Relaxed surfaces of BiInTeO6 (P-31c)

Miller indices refer to the conventional cell with roughly a = 5.5 Å, c = 9.9 Å. A slab's termination, or an adsorbate's site, needn't be the most stable one. Unless it was free, the lattice is the bulk crystal's, which may come from another functional.

A (0001) slab with O added as an adsorbate (4 Bi, 4 In, 25 O and 4 Te atoms), relaxed in RPBE with the first 25 atoms held:
37
Lattice="5.5189 0 0 0 9.559 0 0 0 24.4838" pbc="T T F"
Bi 0.142 9.166 6.505
O 2.017 2.777 7.198
O 4.538 1.391 7.346
O 4.872 4.981 7.301
O 1.317 7.044 7.266
O 2.02 0.047 7.47
O 4.364 7.789 7.523
In 0.156 3.222 8.198
Te 2.821 1.605 8.468
Te 5.453 6.356 8.473
In 2.621 7.92 8.822
O 3.828 2.964 9.45
O 0.937 4.985 9.461
O 1.214 1.789 9.575
O 3.827 6.296 9.634
O 3.481 0.174 9.684
O 0.666 7.775 9.741
Bi 2.788 4.611 10.904
Bi 5.49 0.169 11.08
O 2.093 6.563 12.242
O 4.798 4.605 12.3
O 4.451 8.042 12.35
O 1.546 2.99 12.409
O 4.45 1.816 12.534
O 1.822 9.354 12.523
In 0.09 6.374 13.148
Te 5.474 3.166 13.54
Te 2.843 8.004 13.478
In 2.649 1.582 13.815
O 0.798 4.77 14.494
O 3.745 6.491 14.457
O 3.828 3.33 14.646
O 1.138 7.672 14.687
O 3.452 9.343 14.665
O 0.808 2.021 14.808
Bi 2.58 5.122 15.679
O 1.437 7.033 15.948

A (0001) slab with O added as an adsorbate (4 Bi, 4 In, 25 O and 4 Te atoms), relaxed in RPBE with the first 25 atoms held:
37
Lattice="5.5189 0 0 0 9.559 0 0 0 24.4838" pbc="T T F"
Bi 0.142 9.166 6.505
O 2.017 2.777 7.198
O 4.538 1.391 7.346
O 4.872 4.981 7.301
O 1.317 7.044 7.266
O 2.02 0.047 7.47
O 4.364 7.789 7.523
In 0.156 3.222 8.198
Te 2.821 1.605 8.468
Te 5.453 6.356 8.473
In 2.621 7.92 8.822
O 3.828 2.964 9.45
O 0.937 4.985 9.461
O 1.214 1.789 9.575
O 3.827 6.296 9.634
O 3.481 0.174 9.684
O 0.666 7.775 9.741
Bi 2.788 4.611 10.904
Bi 5.49 0.169 11.08
O 2.093 6.563 12.242
O 4.798 4.605 12.3
O 4.451 8.042 12.35
O 1.546 2.99 12.409
O 4.45 1.816 12.534
O 1.822 9.354 12.523
In 0.113 6.465 13.217
Te 5.437 3.233 13.457
Te 2.803 7.934 13.535
In 2.697 1.481 13.791
O 3.775 3.432 14.539
O 0.766 4.728 14.491
O 3.822 6.46 14.471
O 1.344 7.423 14.684
O 3.476 9.287 14.676
O 0.414 1.935 14.952
O 1.702 2.294 15.532
Bi 2.62 4.936 15.534

A (0001) slab with O added as an adsorbate (4 Bi, 4 In, 25 O and 4 Te atoms), relaxed in RPBE with the first 25 atoms held:
37
Lattice="5.5189 0 0 0 9.559 0 0 0 24.4838" pbc="T T F"
Bi 0.142 9.166 6.505
O 2.017 2.777 7.198
O 4.538 1.391 7.346
O 4.872 4.981 7.301
O 1.317 7.044 7.266
O 2.02 0.047 7.47
O 4.364 7.789 7.523
In 0.156 3.222 8.198
Te 2.821 1.605 8.468
Te 5.453 6.356 8.473
In 2.621 7.92 8.822
O 3.828 2.964 9.45
O 0.937 4.985 9.461
O 1.214 1.789 9.575
O 3.827 6.296 9.634
O 3.481 0.174 9.684
O 0.666 7.775 9.741
Bi 2.788 4.611 10.904
Bi 5.49 0.169 11.08
O 2.093 6.563 12.242
O 4.798 4.605 12.3
O 4.451 8.042 12.35
O 1.546 2.99 12.409
O 4.45 1.816 12.534
O 1.822 9.354 12.523
In 0.072 6.402 13.165
Te 0.018 3.156 13.541
Te 2.82 7.983 13.487
In 2.638 1.519 13.781
O 3.817 6.625 14.533
O 0.596 4.818 14.586
O 0.794 1.899 14.74
O 2.892 3.86 14.651
O 1.323 7.41 14.688
O 3.399 9.335 14.683
O 4.057 3.069 15.008
Bi 2.269 5.634 15.74

A (0001) slab (4 Bi, 4 In, 24 O and 4 Te atoms), relaxed in RPBE with the first 25 atoms held:
36
Lattice="5.5189 0 0 0 9.559 0 0 0 24.4838" pbc="T T F"
Bi 0.142 9.166 6.505
O 2.017 2.777 7.198
O 4.538 1.391 7.346
O 4.872 4.981 7.301
O 1.317 7.044 7.266
O 2.02 0.047 7.47
O 4.364 7.789 7.523
In 0.156 3.222 8.198
Te 2.821 1.605 8.468
Te 5.453 6.356 8.473
In 2.621 7.92 8.822
O 3.828 2.964 9.45
O 0.937 4.985 9.461
O 1.214 1.789 9.575
O 3.827 6.296 9.634
O 3.481 0.174 9.684
O 0.666 7.775 9.741
Bi 2.788 4.611 10.904
Bi 5.49 0.169 11.08
O 2.093 6.563 12.242
O 4.798 4.605 12.3
O 4.451 8.042 12.35
O 1.546 2.99 12.409
O 4.45 1.816 12.534
O 1.822 9.354 12.523
In 0.137 6.417 13.163
Te 5.456 3.174 13.516
Te 2.826 7.983 13.512
In 2.603 1.558 13.783
O 0.738 4.732 14.516
O 3.913 6.554 14.465
O 3.736 3.391 14.634
O 1.444 7.291 14.719
O 3.404 9.359 14.684
O 0.74 1.998 14.783
Bi 2.616 5.175 15.48
